Relaxed surfaces of CoMo2As3 (Pnma)

Miller indices refer to the conventional cell with roughly a = 17.5 Å, b = 3.4 Å, c = 6.2 Å. A slab's termination, or an adsorbate's site, needn't be the most stable one. Unless it was free, the lattice is the bulk crystal's, which may come from another functional.

A (301) slab (48 As, 16 Co and 32 Mo atoms), relaxed in RPBE:
96
Lattice="6.8596 0 0 3.4272 25.8588 0 0 0 22.3766" pbc="T T F"
As 2.574 13.562 7.327
As 6.003 13.562 7.327
As 2.572 5.126 7.354
As 6.002 5.126 7.354
As 6 21.947 7.738
As 9.43 21.947 7.738
As 2.572 1.227 7.812
As 6.002 1.227 7.812
As 2.571 18.669 7.833
As 6.001 18.669 7.833
Mo 0.857 3.34 8.171
Mo 4.287 3.34 8.171
As 2.572 9.672 8.165
As 6.002 9.672 8.165
Mo 4.288 11.786 8.242
Mo 7.718 11.786 8.242
Mo 2.571 16.116 8.376
Mo 6.001 16.116 8.376
Co 4.286 20.36 8.36
Co 7.715 20.36 8.36
Mo 6 24.527 8.373
Mo 9.43 24.527 8.373
Co 2.572 7.343 8.551
Co 6.002 7.343 8.551
Mo 0.857 0.478 9.637
Mo 4.287 0.478 9.637
Mo 4.286 17.826 9.641
Mo 7.715 17.826 9.641
Mo 2.572 4.728 9.873
Mo 6.002 4.728 9.873
Co 4.287 9.31 9.898
Co 7.717 9.31 9.898
Mo 2.571 13.335 9.88
Mo 6.001 13.335 9.88
As 4.287 6.856 9.995
As 7.717 6.856 9.995
As 4.285 23.795 10.029
As 7.715 23.795 10.029
As 4.286 15.318 10.083
As 7.716 15.318 10.083
Co 6 22.068 10.139
Co 9.43 22.068 10.139
As 0.857 2.954 10.679
As 4.287 2.954 10.679
As 4.285 20.443 10.662
As 7.715 20.443 10.662
As 4.286 11.662 10.758
As 7.716 11.662 10.758
As 2.572 9.494 11.619
As 6.002 9.494 11.619
As 2.573 0.713 11.715
As 6.002 0.713 11.715
As 2.571 18.202 11.698
As 6.001 18.202 11.698
Co 4.285 24.946 12.238
Co 7.715 24.946 12.238
As 2.572 5.838 12.294
As 6.001 5.838 12.294
As 6 23.219 12.348
As 9.43 23.219 12.348
As 2.571 14.3 12.381
As 6.001 14.3 12.381
Mo 4.287 7.821 12.496
Mo 7.717 7.821 12.496
Co 2.571 11.846 12.478
Co 6.001 11.846 12.478
Mo 4.286 16.427 12.503
Mo 7.715 16.427 12.503
Mo 2.572 3.329 12.736
Mo 6.002 3.329 12.736
Mo 6 20.677 12.74
Mo 9.43 20.677 12.74
Co 4.286 13.813 13.825
Co 7.715 13.813 13.825
Co 2.572 0.795 14.017
Co 6.002 0.795 14.017
Mo 0.857 5.039 14.001
Mo 4.287 5.039 14.001
Mo 4.285 22.487 14.003
Mo 7.715 22.487 14.003
Mo 2.57 9.37 14.135
Mo 5.999 9.37 14.135
As 4.286 11.483 14.212
As 7.716 11.483 14.212
Mo 2.571 17.815 14.205
Mo 6 17.815 14.205
As 0.857 2.486 14.543
As 4.287 2.486 14.543
As 4.286 19.928 14.565
As 7.715 19.928 14.565
As 4.285 25.067 14.638
As 7.714 25.067 14.638
As 4.284 7.593 15.049
As 7.714 7.593 15.049
As 4.286 16.03 15.022
As 7.715 16.03 15.022

A (301) slab with H added as an adsorbate (48 As, 16 Co, 1 H and 32 Mo atoms), relaxed in RPBE with the first 48 atoms held:
97
Lattice="6.8596 0 0 3.4272 25.8588 0 0 0 22.3766" pbc="T T F"
As 2.572 5.126 6.104
As 6.002 5.126 6.104
As 2.574 13.562 6.077
As 6.003 13.562 6.077
As 6 21.947 6.488
As 9.43 21.947 6.488
As 2.572 1.227 6.562
As 6.002 1.227 6.562
As 2.571 18.669 6.583
As 6.001 18.669 6.583
Mo 0.857 3.34 6.921
Mo 4.287 3.34 6.921
As 2.572 9.672 6.915
As 6.002 9.672 6.915
Mo 4.288 11.786 6.992
Mo 7.718 11.786 6.992
Mo 2.571 16.116 7.126
Mo 6.001 16.116 7.126
Co 4.286 20.36 7.11
Co 7.715 20.36 7.11
Mo 6 24.527 7.123
Mo 9.43 24.527 7.123
Co 2.572 7.343 7.301
Co 6.002 7.343 7.301
Mo 0.857 0.478 8.387
Mo 4.287 0.478 8.387
Mo 4.286 17.826 8.391
Mo 7.715 17.826 8.391
Mo 2.572 4.728 8.623
Mo 6.002 4.728 8.623
Co 4.287 9.31 8.648
Co 7.717 9.31 8.648
Mo 2.571 13.335 8.63
Mo 6.001 13.335 8.63
As 4.287 6.856 8.745
As 7.717 6.856 8.745
As 4.286 15.318 8.833
As 7.716 15.318 8.833
As 4.285 23.795 8.779
As 7.715 23.795 8.779
Co 6 22.068 8.889
Co 9.43 22.068 8.889
As 0.857 2.954 9.429
As 4.287 2.954 9.429
As 4.285 20.443 9.412
As 7.715 20.443 9.412
As 4.286 11.662 9.508
As 7.716 11.662 9.508
As 2.572 9.494 10.369
As 6.001 9.495 10.37
As 2.57 18.188 10.439
As 6 18.222 10.447
As 2.573 0.712 10.46
As 6.003 0.702 10.461
As 2.572 5.844 11.034
As 6.002 5.839 11.044
As 9.429 23.227 11.039
Co 4.304 24.93 10.994
Co 7.696 24.929 10.994
As 2.571 14.302 11.134
As 6.002 14.303 11.126
Mo 4.288 7.82 11.246
Mo 7.715 7.819 11.246
Co 2.573 11.849 11.226
Co 6.001 11.85 11.227
Mo 4.293 16.43 11.25
Mo 7.707 16.429 11.25
As 5.999 23.199 11.173
Mo 2.572 3.337 11.478
Mo 6.001 3.33 11.478
Mo 6 20.694 11.514
Mo 9.43 20.669 11.453
Co 4.292 13.818 12.574
Co 7.712 13.817 12.575
Co 2.57 0.812 12.763
Co 6.004 0.825 12.763
Mo 0.865 5.056 12.75
Mo 4.28 5.056 12.75
Mo 4.139 22.498 12.817
Mo 7.86 22.498 12.816
Mo 2.573 9.38 12.884
Mo 6.007 9.377 12.887
Mo 2.578 17.822 12.945
As 4.288 11.488 12.963
As 7.717 11.489 12.964
Mo 6.004 17.81 12.955
As 0.858 2.503 13.288
As 4.286 2.5 13.287
As 4.274 19.931 13.307
As 7.728 19.93 13.305
As 4.257 25.106 13.391
As 7.741 25.108 13.389
As 4.287 7.607 13.8
As 7.722 7.601 13.801
As 4.287 16.032 13.769
As 7.723 16.033 13.769
H 9.427 22.562 13.903

A (301) slab with Cl added as an adsorbate (48 As, 1 Cl, 16 Co and 32 Mo atoms), relaxed in RPBE with the first 48 atoms held:
97
Lattice="6.8596 0 0 3.4272 25.8588 0 0 0 22.3766" pbc="T T F"
As 2.572 5.126 6.104
As 6.002 5.126 6.104
As 2.574 13.562 6.077
As 6.003 13.562 6.077
As 6 21.947 6.488
As 9.43 21.947 6.488
As 2.572 1.227 6.562
As 6.002 1.227 6.562
As 2.571 18.669 6.583
As 6.001 18.669 6.583
Mo 0.857 3.34 6.921
Mo 4.287 3.34 6.921
As 2.572 9.672 6.915
As 6.002 9.672 6.915
Mo 4.288 11.786 6.992
Mo 7.718 11.786 6.992
Mo 2.571 16.116 7.126
Mo 6.001 16.116 7.126
Co 4.286 20.36 7.11
Co 7.715 20.36 7.11
Mo 6 24.527 7.123
Mo 9.43 24.527 7.123
Co 2.572 7.343 7.301
Co 6.002 7.343 7.301
Mo 0.857 0.478 8.387
Mo 4.287 0.478 8.387
Mo 4.286 17.826 8.391
Mo 7.715 17.826 8.391
Mo 2.572 4.728 8.623
Mo 6.002 4.728 8.623
Co 4.287 9.31 8.648
Co 7.717 9.31 8.648
Mo 2.571 13.335 8.63
Mo 6.001 13.335 8.63
As 4.287 6.856 8.745
As 7.717 6.856 8.745
As 4.286 15.318 8.833
As 7.716 15.318 8.833
As 4.285 23.795 8.779
As 7.715 23.795 8.779
Co 6 22.068 8.889
Co 9.43 22.068 8.889
As 0.857 2.954 9.429
As 4.287 2.954 9.429
As 4.285 20.443 9.412
As 7.715 20.443 9.412
As 4.286 11.662 9.508
As 7.716 11.662 9.508
As 2.572 9.497 10.369
As 6.002 9.499 10.369
As 2.571 18.193 10.436
As 6 18.227 10.442
As 2.572 0.714 10.452
As 6.002 0.702 10.459
As 6.002 5.849 11.038
As 2.573 5.854 11.029
Co 4.31 24.921 10.988
Co 7.689 24.92 10.985
As 2.571 14.3 11.131
As 6.002 14.302 11.126
As 9.428 23.222 11.067
Mo 4.29 7.825 11.245
Mo 7.715 7.825 11.246
Co 2.572 11.851 11.223
Co 6.001 11.852 11.225
Mo 4.292 16.428 11.246
Mo 7.71 16.429 11.245
As 5.999 23.19 11.247
Mo 6 3.346 11.473
Mo 2.572 3.35 11.474
Mo 5.999 20.701 11.513
Mo 9.432 20.664 11.459
Co 4.289 13.816 12.572
Co 7.714 13.818 12.573
Mo 0.865 5.081 12.748
Mo 4.28 5.079 12.748
Co 2.57 0.855 12.754
Co 6.005 0.855 12.762
Mo 2.571 9.389 12.884
Mo 6.006 9.386 12.886
Mo 2.576 17.804 12.938
Mo 6.001 17.788 12.948
Mo 4.105 22.514 12.887
Mo 7.892 22.516 12.886
As 4.287 11.491 12.962
As 7.718 11.493 12.964
As 0.856 2.536 13.287
As 4.287 2.531 13.287
As 4.291 19.909 13.263
As 7.713 19.907 13.259
As 4.277 25.164 13.359
As 7.722 25.167 13.356
As 4.285 7.618 13.801
As 7.72 7.615 13.802
As 4.284 16.015 13.767
As 7.721 16.019 13.767
Cl 9.427 22.468 14.862
